Relaxed surfaces of AlFe5Mn2 (R-3m)

Miller indices refer to the conventional cell with roughly a = 4.1 Å, c = 20.1 Å. A slab's termination, or an adsorbate's site, needn't be the most stable one. Unless it was free, the lattice is the bulk crystal's, which may come from another functional.

A (0001) slab (2 Al, 10 Fe and 4 Mn atoms, net moment 40.3 μB), relaxed in r2SCAN with the first 6 atoms held:
16
Lattice="4.1465 0 0 -2.0732 3.591 0 0 0 26.816" pbc="T T F"
Fe 0 2.394 11.341
Mn 0 0 12.287
Fe 2.073 1.197 12.925
Al 0 2.394 13.891
Fe 0 0 14.858
Mn 2.073 1.197 15.495
Al 0 0 7.361
Fe 2.073 1.197 7.901
Mn 0 2.394 8.763
Fe 0 0 9.827
Fe 2.073 1.197 10.506
Fe 0 2.394 16.391
Fe 0 0 17.273
Fe 2.073 1.197 18.24
Mn 0 2.394 18.928
Fe 0 0 19.605

A (10-14) slab (4 Al, 20 Fe and 8 Mn atoms, net moment 81.3 μB), relaxed in r2SCAN with the first 16 atoms held:
32
Lattice="4.1465 0 0 0 8.2769 0 0 0 24.6517" pbc="T T F"
Al 0 0 10.118
Fe 0 4.138 10.118
Mn 2.073 6.276 10.069
Mn 2.073 2.001 10.166
Fe 0 2.174 11.511
Fe 2.073 4.157 11.572
Fe 0 6.197 11.593
Fe 2.073 8.181 11.653
Mn 0 0.076 12.998
Al 2.073 2.077 13.047
Fe 2.073 6.216 13.047
Mn 0 4.078 13.095
Fe 2.073 4.251 14.44
Fe 0 6.235 14.501
Fe 2.073 8.274 14.522
Fe 0 1.981 14.583
Mn 0 4.119 7.078
Mn 0 8.229 7.102
Al 2.073 6.221 7.319
Fe 2.073 2.087 7.352
Fe 2.073 0.087 8.589
Fe 0 2.079 8.656
Fe 2.073 4.091 8.698
Fe 0 6.124 8.69
Al 0 4.147 15.942
Fe 0 8.258 15.946
Mn 2.073 2.229 15.971
Mn 2.073 6.131 16.024
Fe 2.073 0.042 17.311
Fe 0 1.958 17.352
Fe 0 6.322 17.428
Fe 2.073 4.178 17.539

A (01-18) slab (5 Al, 25 Fe and 10 Mn atoms, net moment 103.1 μB), relaxed in r2SCAN:
40
Lattice="4.1465 0 0 0 11.7167 0 0 0 22.7577" pbc="T T F"
Mn 2.073 5.815 6.932
Al 2.073 8.821 7.019
Mn 2.073 11.706 6.975
Fe 0 4.182 7.343
Fe 2.073 2.796 7.373
Fe 0 7.436 7.363
Fe 0 10.175 7.442
Fe 0 1.463 7.477
Fe 2.073 4.358 9.114
Fe 2.073 7.325 9.087
Fe 2.073 1.336 9.328
Al 0 5.822 9.35
Fe 2.073 10.243 9.267
Mn 0 8.73 9.4
Fe 0 11.628 9.361
Mn 0 2.958 9.461
Mn 2.073 5.86 11.229
Fe 0 1.31 11.268
Fe 0 10.206 11.35
Al 2.073 2.889 11.379
Fe 0 7.289 11.408
Fe 2.073 8.748 11.379
Fe 0 4.469 11.49
Mn 2.073 11.635 11.528
Mn 0 2.821 13.297
Fe 2.073 4.442 13.43
Fe 0 5.867 13.396
Mn 0 8.765 13.357
Al 0 11.674 13.408
Fe 2.073 7.252 13.49
Fe 2.073 1.421 13.644
Fe 2.073 10.171 13.671
Fe 0 4.316 15.281
Fe 0 7.32 15.316
Fe 0 1.597 15.414
Fe 2.073 2.982 15.385
Fe 0 10.06 15.395
Al 2.073 8.674 15.739
Mn 2.073 5.79 15.783
Mn 2.073 11.68 15.826

A (11-20) slab (6 Al, 30 Fe and 12 Mn atoms, net moment 125 μB), relaxed in r2SCAN:
48
Lattice="7.1819 0 0 2.394 6.7514 0 0 0 24.6462" pbc="T T F"
Al 0 0 6.744
Mn 2.447 1.75 6.69
Mn 7.129 5.002 6.69
Fe 4.788 3.376 7.187
Fe 4.848 0.86 7.305
Fe 7.144 2.474 7.328
Fe 2.432 4.277 7.328
Fe 4.728 5.891 7.305
Fe 1.201 0.888 8.912
Fe 8.375 5.863 8.912
Fe 3.577 2.523 9.059
Fe 5.999 4.228 9.059
Fe 1.197 3.376 9.251
Al 3.591 0 9.384
Mn 5.969 1.673 9.354
Mn 3.607 5.078 9.354
Al 0 0 11.119
Mn 2.362 1.623 11.138
Mn 7.214 5.129 11.138
Fe 4.788 3.376 11.245
Fe 4.76 0.949 11.438
Fe 7.203 2.561 11.393
Fe 2.373 4.19 11.393
Fe 4.816 5.803 11.438
Fe 1.169 0.949 13.208
Fe 8.407 5.803 13.208
Fe 3.612 2.561 13.254
Fe 5.964 4.19 13.254
Fe 1.197 3.376 13.401
Al 3.591 0 13.528
Mn 5.953 1.623 13.509
Mn 3.623 5.129 13.509
Al 0 0 15.262
Mn 2.378 1.673 15.292
Mn 7.198 5.078 15.292
Fe 4.788 3.376 15.395
Fe 7.168 2.523 15.587
Fe 2.408 4.228 15.587
Fe 4.792 0.888 15.734
Fe 4.784 5.863 15.734
Fe 1.257 0.86 17.342
Fe 3.553 2.474 17.318
Fe 6.023 4.277 17.318
Fe 8.319 5.891 17.342
Fe 1.197 3.376 17.459
Al 3.591 0 17.902
Mn 6.038 1.75 17.957
Mn 3.538 5.002 17.957

A (10-11) slab (6 Al, 30 Fe and 12 Mn atoms, net moment 122.8 μB), relaxed in r2SCAN:
48
Lattice="4.1465 0 0 0 13.7134 0 0 0 24.8875" pbc="T T F"
Al 0 0.215 7.288
Fe 0 11.44 7.7
Fe 2.073 4.802 7.809
Mn 0 8.859 7.812
Mn 2.073 1.97 7.877
Fe 2.073 12.943 8.29
Fe 0 6.309 8.499
Fe 0 3.839 8.938
Fe 2.073 10.542 8.904
Fe 2.073 7.951 9.074
Fe 0 1.469 9.334
Mn 0 12.632 9.779
Mn 2.073 5.702 9.998
Fe 0 10.109 10.122
Fe 2.073 3.154 10.177
Al 2.073 0.597 10.555
Al 0 7.503 10.721
Fe 2.073 11.823 11.147
Fe 0 4.94 11.22
Mn 2.073 9.254 11.426
Mn 0 2.441 11.52
Fe 0 13.656 12.005
Fe 2.073 6.817 12.164
Fe 2.073 4.369 12.444
Fe 0 11.225 12.444
Fe 2.073 1.92 12.723
Fe 0 8.795 12.883
Mn 0 6.296 13.367
Mn 2.073 13.197 13.461
Fe 0 3.797 13.667
Fe 2.073 10.628 13.741
Al 0 1.234 14.166
Al 2.073 8.14 14.332
Fe 2.073 5.584 14.711
Fe 0 12.342 14.765
Mn 2.073 3.035 14.89
Mn 0 9.819 15.109
Fe 0 7.268 15.553
Fe 2.073 0.787 15.814
Fe 0 4.899 15.949
Fe 2.073 11.908 15.983
Fe 0 2.429 16.388
Fe 2.073 9.508 16.598
Mn 2.073 6.767 17.011
Fe 2.073 3.935 17.079
Mn 0 13.592 17.075
Fe 0 11.011 17.187
Al 0 8.523 17.599

A (10-17) slab (10 Al, 50 Fe and 20 Mn atoms, net moment 206.9 μB), relaxed in r2SCAN:
80
Lattice="4.1465 0 0 0 21.521 0 0 0 25.5454" pbc="T T F"
Fe 2.073 8.335 7.054
Mn 2.073 4.259 7.373
Fe 0 6.274 7.359
Fe 0 20.958 7.431
Mn 0 15.013 7.573
Al 0 2.135 8.208
Al 2.073 13.354 8.248
Fe 2.073 19.386 8.157
Fe 0 8.457 8.333
Mn 0 11.033 8.456
Fe 0 17.533 8.53
Mn 2.073 0.419 8.627
Fe 2.073 6.605 8.588
Fe 2.073 15.856 8.817
Fe 0 4.52 8.981
Fe 2.073 9.255 9.376
Fe 2.073 2.845 9.532
Fe 0 19.848 9.488
Fe 0 13.371 9.59
Mn 0 6.83 10.119
Mn 2.073 17.876 10.141
Fe 2.073 11.617 10.152
Fe 0 0.655 10.26
Al 0 15.918 10.471
Al 2.073 5.103 10.624
Fe 0 9.554 10.723
Fe 2.073 20.391 10.773
Mn 2.073 14.074 10.883
Mn 0 3.098 11.064
Fe 2.073 7.639 11.184
Fe 0 18.359 11.411
Fe 0 12.003 11.516
Fe 2.073 1.243 11.58
Fe 2.073 16.223 12.07
Fe 0 5.351 12.155
Mn 2.073 9.883 12.232
Mn 0 20.707 12.23
Fe 0 14.351 12.462
Fe 2.073 3.547 12.65
Al 0 7.964 12.773
Al 2.073 18.725 12.773
Fe 2.073 12.382 12.895
Fe 0 1.577 13.083
Mn 2.073 6.046 13.314
Mn 0 16.743 13.316
Fe 0 10.578 13.391
Fe 2.073 21.227 13.476
Fe 0 3.926 14.03
Fe 2.073 14.685 13.966
Fe 0 19.091 14.134
Fe 2.073 8.29 14.361
Mn 0 12.83 14.481
Mn 2.073 1.855 14.662
Fe 0 6.374 14.823
Fe 2.073 17.059 14.773
Al 2.073 10.826 14.921
Al 0 0.011 15.075
Fe 0 15.273 15.285
Fe 2.073 4.312 15.394
Mn 0 9.099 15.427
Mn 2.073 19.574 15.405
Fe 0 2.558 15.956
Fe 2.073 13.084 16.014
Fe 0 17.602 16.058
Fe 2.073 6.674 16.169
Fe 0 11.408 16.564
Fe 2.073 0.073 16.728
Mn 2.073 15.509 16.918
Fe 2.073 9.324 16.957
Fe 0 19.917 17.015
Mn 0 4.895 17.089
Fe 0 7.471 17.213
Al 2.073 2.575 17.298
Al 0 13.794 17.338
Fe 2.073 18.063 17.389
Mn 0 0.916 17.973
Fe 0 16.491 18.114
Fe 0 9.655 18.186
Mn 2.073 11.67 18.173
Fe 2.073 7.593 18.491

A (01-12) slab (4 Al, 20 Fe and 8 Mn atoms, net moment 81.5 μB), relaxed in r2SCAN with the first 12 atoms held:
32
Lattice="4.1465 0 0 0 7.1633 0 0 0 27.006" pbc="T T F"
Fe 2.073 1.16 11.393
Fe 0 4.874 11.44
Al 2.073 3.563 12.245
Fe 0 7.145 12.245
Fe 0 2.252 13.05
Fe 2.073 5.966 13.097
Mn 0 4.675 13.909
Mn 2.073 1.251 13.965
Fe 2.073 3.674 14.824
Fe 0 7.123 14.777
Al 0 2.363 15.629
Fe 2.073 5.945 15.629
Mn 2.073 2.74 6.814
Mn 0 0.267 7.147
Fe 2.073 5.881 8.056
Fe 0 2.455 8.29
Fe 2.073 1.08 8.808
Al 0 4.842 8.944
Fe 2.073 3.495 9.421
Fe 0 0.057 9.724
Mn 2.073 5.898 10.487
Mn 0 2.478 10.635
Fe 2.073 1.043 16.38
Fe 0 4.775 16.413
Mn 2.073 3.436 17.298
Mn 0 0.043 17.358
Fe 2.073 5.87 18.328
Fe 0 2.396 18.463
Fe 0 4.705 18.805
Al 2.073 1.15 18.914
Fe 2.073 3.706 19.741
Fe 0 6.925 19.717

A (01-15) slab (4 Al, 20 Fe and 8 Mn atoms, net moment 82.9 μB), relaxed in r2SCAN with the first 12 atoms held:
32
Lattice="4.1465 0 0 2.0732 9.0223 0 0 0 24.7604" pbc="T T F"
Fe 2.073 8.042 10.523
Mn 4.146 6.54 10.791
Fe 2.073 5.27 11.264
Al 4.146 3.752 11.519
Fe 2.073 2.235 11.773
Mn 4.146 0.964 12.246
Fe 4.146 8.484 12.514
Fe 2.073 7.072 12.862
Fe 4.146 5.66 13.21
Mn 2.073 4.158 13.478
Fe 4.146 2.888 13.951
Al 2.073 1.37 14.206
Fe 2.074 4.029 7.265
Fe 4.147 2.72 7.688
Fe 2.074 1.478 7.978
Mn 2.074 8.957 7.99
Fe 4.147 7.595 8.627
Fe 4.147 4.766 8.888
Al 2.074 6.127 8.859
Mn 2.074 3.407 9.585
Fe 4.147 1.806 9.871
Fe 2.074 0.404 10.221
Mn 4.141 7.751 14.916
Fe 4.147 0.604 15.225
Fe 2.065 6.094 15.258
Fe 4.147 4.629 15.592
Fe 2.076 3.088 15.768
Fe 2.079 0.668 16.669
Fe 4.17 6.567 17.016
Al 2.091 8.005 17.036
Mn 4.151 2.506 17.163
Mn 2.086 4.827 17.484

A (1 0 -1 10) slab (6 Al, 30 Fe and 12 Mn atoms, net moment 122.8 μB), relaxed in r2SCAN with the first 18 atoms held:
48
Lattice="4.1465 0 0 0 13.7427 0 0 0 24.742" pbc="T T F"
Fe 2.073 8.151 10.545
Fe 0 1.211 10.668
Mn 0 3.76 11.02
Mn 2.073 10.549 11.167
Fe 2.073 13.099 11.519
Fe 0 6.159 11.642
Fe 2.073 1.847 11.976
Al 0 8.719 11.976
Fe 0 11.279 12.31
Fe 2.073 4.338 12.432
Mn 2.073 6.888 12.785
Mn 0 13.677 12.931
Fe 0 2.484 13.283
Fe 2.073 9.286 13.406
Fe 0 4.975 13.74
Al 2.073 11.847 13.74
Fe 2.073 0.664 14.074
Fe 0 7.466 14.197
Fe 0 8.155 7.28
Mn 0 10.792 7.349
Mn 2.073 4.066 7.521
Fe 2.073 6.702 8.011
Fe 0 13.284 8.034
Fe 2.073 9.25 8.405
Al 0 2.521 8.497
Fe 0 5.135 8.609
Fe 2.073 11.813 8.796
Mn 2.073 0.634 9.149
Mn 0 7.372 9.496
Fe 0 9.935 9.723
Fe 2.073 3.01 9.883
Al 2.073 5.555 10.223
Fe 0 12.441 10.213
Mn 2.073 3.159 14.646
Mn 0 10.033 14.551
Fe 2.073 5.696 14.931
Fe 0 12.41 15.113
Fe 2.073 8.067 15.423
Al 0 1.143 15.519
Fe 2.073 10.473 16.005
Fe 0 3.618 16.093
Mn 2.073 13.114 16.398
Mn 0 6.199 16.517
Fe 0 8.759 16.689
Fe 2.073 2.14 16.789
Fe 0 11.234 17.083
Al 2.073 4.65 17.167
Fe 2.073 7.335 17.637

A (10-10) slab (9 Al, 45 Fe and 18 Mn atoms, net moment 185.3 μB), relaxed in r2SCAN:
72
Lattice="4.1465 0 0 0 20.2543 0 0 0 23.8559" pbc="T T F"
Mn 0 5.4 6.969
Fe 0 8.023 6.966
Fe 0 13.039 7.02
Mn 0 15.544 6.995
Fe 0 10.372 7.232
Fe 0 18.032 7.336
Al 0 0.271 7.425
Fe 0 2.91 7.481
Fe 2.073 14.345 8.042
Fe 2.073 9.301 8.162
Mn 2.073 11.846 8.161
Al 2.073 6.787 8.257
Fe 2.073 19.299 8.253
Mn 2.073 1.673 8.446
Fe 2.073 4.222 8.364
Fe 2.073 16.871 8.366
Fe 0 5.776 9.45
Mn 0 8.344 9.378
Fe 0 10.963 9.48
Al 0 13.565 9.494
Fe 0 16.169 9.506
Mn 0 18.727 9.623
Fe 0 1.02 9.756
Fe 0 3.41 9.764
Fe 2.073 10.107 10.585
Fe 2.073 12.536 10.619
Mn 2.073 15.1 10.581
Fe 2.073 7.708 10.68
Mn 2.073 5.146 10.779
Fe 2.073 17.685 10.796
Al 2.073 20.233 10.8
Fe 2.073 2.544 10.929
Fe 0 9.299 11.753
Mn 0 11.904 11.789
Fe 0 14.454 11.849
Al 0 6.751 11.928
Fe 0 16.879 11.928
Fe 0 19.303 12.007
Mn 0 1.599 12.067
Fe 0 4.204 12.102
Fe 2.073 10.959 12.927
Mn 2.073 8.356 13.077
Al 2.073 13.524 13.056
Fe 2.073 16.072 13.06
Fe 2.073 0.967 13.237
Fe 2.073 5.795 13.176
Fe 2.073 3.396 13.271
Mn 2.073 18.657 13.275
Fe 0 10.093 14.092
Fe 0 12.483 14.1
Mn 0 15.031 14.233
Fe 0 17.588 14.35
Fe 0 2.54 14.376
Fe 0 7.727 14.406
Al 0 20.192 14.362
Mn 0 5.159 14.478
Mn 2.073 11.829 15.41
Fe 2.073 9.281 15.492
Fe 2.073 16.886 15.49
Al 2.073 6.716 15.599
Fe 2.073 14.459 15.603
Mn 2.073 1.657 15.695
Fe 2.073 4.202 15.694
Fe 2.073 19.412 15.814
Fe 0 10.592 16.375
Al 0 13.232 16.431
Fe 0 15.726 16.52
Fe 0 3.131 16.624
Fe 0 0.463 16.836
Fe 0 5.48 16.89
Mn 0 8.103 16.887
Mn 0 18.213 16.861

A (11-26) slab (6 Al, 30 Fe and 12 Mn atoms, net moment 123.3 μB), relaxed in r2SCAN with the first 20 atoms held:
48
Lattice="7.1819 0 0 2.394 7.9231 0 0 0 24.4478" pbc="T T F"
Al 5.985 0.328 10.241
Fe 7.182 4.289 10.241
Fe 3.591 1.152 10.747
Fe 4.788 4.993 10.673
Mn 1.197 1.695 11.081
Mn 2.394 5.799 11.168
Fe 7.182 6.342 11.502
Fe 5.985 2.501 11.576
Fe 3.591 3.204 12.008
Al 4.788 7.166 12.008
Fe 1.197 3.908 12.44
Fe 7.182 0.067 12.514
Mn 4.788 0.61 12.847
Mn 5.985 4.714 12.935
Fe 2.394 1.416 13.342
Fe 3.591 5.257 13.269
Fe 7.182 2.119 13.774
Al 8.379 6.081 13.774
Fe 4.788 2.823 14.207
Fe 5.985 6.905 14.28
Fe 4.067 3.188 7.229
Fe 5.031 6.946 7.385
Mn 2.519 7.825 7.397
Mn 1.446 3.864 7.452
Fe 4.879 0.728 7.973
Fe 6.054 4.613 8.112
Al 2.41 1.444 8.435
Fe 3.572 5.282 8.485
Fe 7.011 2.23 8.696
Fe 8.338 6.053 8.85
Mn 4.769 2.816 9.439
Mn 6.05 6.916 9.462
Fe 3.612 7.404 9.629
Fe 2.383 3.606 9.861
Mn 3.548 7.427 14.618
Mn 2.376 3.627 14.683
Fe 7.116 4.225 15.001
Fe 5.971 0.344 15.062
Fe 3.622 1.049 15.468
Al 4.795 5.005 15.548
Fe 1.262 1.699 15.997
Fe 2.477 5.727 16.167
Mn 5.956 2.485 16.509
Mn 7.191 6.415 16.48
Fe 3.355 3.114 16.785
Fe 4.609 7.36 16.772
Fe 7.059 0.018 17.118
Al 8.203 3.955 17.146

A (02-21) slab (12 Al, 60 Fe and 24 Mn atoms, net moment 249.6 μB), relaxed in r2SCAN:
96
Lattice="4.1465 0 0 0 27.1116 0 0 0 25.0108" pbc="T T F"
Fe 0 12.932 7.421
Mn 0 15.458 7.371
Fe 0 10.254 7.497
Mn 2.073 1.793 7.556
Fe 0 17.974 7.654
Al 0 20.494 7.809
Fe 2.073 26.294 7.774
Fe 2.073 4.342 7.898
Al 2.073 6.867 7.968
Fe 2.073 14.316 8.418
Fe 0 23.15 8.389
Fe 2.073 19.17 8.536
Fe 2.073 9.372 8.596
Mn 2.073 11.868 8.609
Fe 0 0.746 8.65
Fe 2.073 16.803 8.742
Fe 0 5.564 8.802
Mn 2.073 21.702 8.822
Fe 0 3.196 8.976
Mn 0 8.106 8.994
Mn 0 25.523 9.073
Fe 2.073 24.211 9.551
Fe 0 10.841 9.718
Al 0 13.476 9.86
Fe 0 16.137 9.892
Mn 0 18.73 9.968
Fe 2.073 2.533 10.089
Al 2.073 26.986 10.134
Mn 2.073 5.082 10.218
Fe 0 21.446 10.213
Fe 2.073 7.689 10.375
Fe 2.073 10.075 10.917
Fe 0 23.704 10.934
Mn 2.073 15.025 10.975
Fe 2.073 12.532 11.107
Al 2.073 20.032 11.055
Mn 0 1.457 11.195
Fe 2.073 17.553 11.242
Al 0 6.425 11.36
Fe 0 3.944 11.467
Fe 0 26.132 11.493
Fe 0 8.901 11.62
Fe 2.073 22.465 11.588
Mn 0 11.444 12.184
Fe 0 13.988 12.311
Mn 2.073 24.934 12.256
Fe 0 16.406 12.402
Fe 0 18.851 12.446
Fe 2.073 0.373 12.565
Fe 2.073 2.818 12.609
Fe 2.073 5.236 12.699
Mn 2.073 7.78 12.826
Mn 0 21.402 12.755
Fe 2.073 10.323 13.391
Fe 0 23.871 13.423
Fe 2.073 15.28 13.544
Fe 2.073 20.204 13.518
Al 2.073 12.799 13.651
Fe 0 1.671 13.769
Mn 2.073 17.767 13.815
Fe 0 6.692 13.904
Mn 0 4.199 14.036
Al 0 26.303 13.956
Fe 0 9.149 14.094
Fe 2.073 22.631 14.077
Fe 0 11.535 14.636
Mn 0 14.142 14.793
Fe 2.073 24.889 14.798
Fe 0 16.691 14.922
Al 0 19.349 14.877
Mn 2.073 0.494 15.043
Fe 2.073 3.087 15.119
Al 2.073 5.748 15.151
Fe 2.073 8.383 15.293
Fe 0 22.124 15.46
Mn 2.073 20.813 15.938
Mn 2.073 11.117 16.017
Fe 2.073 16.028 16.035
Fe 2.073 13.66 16.209
Mn 0 24.633 16.189
Fe 0 2.421 16.269
Mn 0 7.356 16.402
Fe 0 9.851 16.415
Fe 2.073 18.478 16.361
Fe 0 0.054 16.475
Fe 0 4.908 16.593
Fe 2.073 23.186 16.622
Al 0 12.357 17.043
Fe 0 14.882 17.113
Fe 0 20.042 17.237
Al 2.073 25.841 17.202
Fe 2.073 1.25 17.356
Fe 2.073 8.97 17.514
Mn 0 17.431 17.454
Mn 2.073 3.766 17.64
Fe 2.073 6.292 17.59

A (12-38) slab (9 Al, 45 Fe and 18 Mn atoms, net moment 184.9 μB), relaxed in r2SCAN:
72
Lattice="8.2769 0 0 -4.1546 10.1535 0 0 0 23.9658" pbc="T T F"
Mn 6.239 1.478 7.122
Mn 1.821 1.61 7.084
Fe 2.358 4.062 7.096
Fe 2.205 9.068 7.293
Fe 6.081 4.01 7.383
Al 2.107 6.601 7.363
Fe -2.13 6.666 7.363
Fe -2.231 9.125 7.42
Fe 4.109 2.644 8.128
Fe -0.048 7.652 8.21
Al 4.154 0.036 8.31
Mn 0.143 5.08 8.256
Mn 4.098 5.173 8.415
Fe 4.161 7.734 8.396
Fe 8.205 0.035 8.505
Fe -0.158 2.541 8.498
Fe 1.982 0.75 9.466
Al 2.058 3.325 9.541
Fe 6.212 0.809 9.636
Fe 6.112 3.341 9.632
Fe -2.042 5.858 9.554
Mn 1.985 8.384 9.583
Fe 2.104 5.873 9.747
Mn -1.991 8.423 9.679
Mn 4.053 1.732 10.59
Fe -0.1 4.182 10.637
Fe 4.11 6.749 10.786
Al -0.036 6.797 10.81
Fe 0.068 9.411 10.8
Mn 0.065 1.667 10.861
Fe 4.073 4.255 10.856
Fe 4.089 9.245 10.857
Fe 6.136 2.52 11.955
Fe 2.178 2.571 11.997
Mn 1.927 5.041 11.994
Mn -1.992 5.093 11.971
Fe -2.243 7.563 11.969
Fe 2.076 7.613 12.01
Al -2.11 10.144 11.983
Fe 2.029 10.144 11.983
Fe 4.123 0.889 13.109
Fe 4.14 5.878 13.11
Mn -0.13 8.467 13.105
Fe -0.132 0.723 13.165
Al -0.028 3.336 13.156
Fe 4.102 3.385 13.18
Fe 0.036 5.952 13.329
Mn 4.159 8.402 13.376
Fe 6.108 4.261 14.219
Mn 1.926 1.711 14.287
Fe 2.1 6.792 14.334
Fe 2.001 9.325 14.33
Mn 6.227 1.75 14.383
Fe 1.977 4.275 14.412
Al -2.123 6.808 14.425
Fe -2.047 9.383 14.5
Fe 0.093 7.593 15.468
Fe 0.007 10.099 15.46
Fe 4.051 2.399 15.57
Mn 4.115 4.961 15.551
Mn -0.207 5.053 15.71
Al 4.059 10.098 15.655
Fe -0.017 2.481 15.756
Fe 4.103 7.49 15.838
Fe 2.166 1.009 16.546
Fe 2.066 3.467 16.603
Al 6.105 3.532 16.603
Fe 2.132 6.124 16.583
Fe 6.007 1.065 16.673
Mn 1.974 8.656 16.844
Fe -2.423 6.072 16.87
Mn -1.886 8.524 16.882
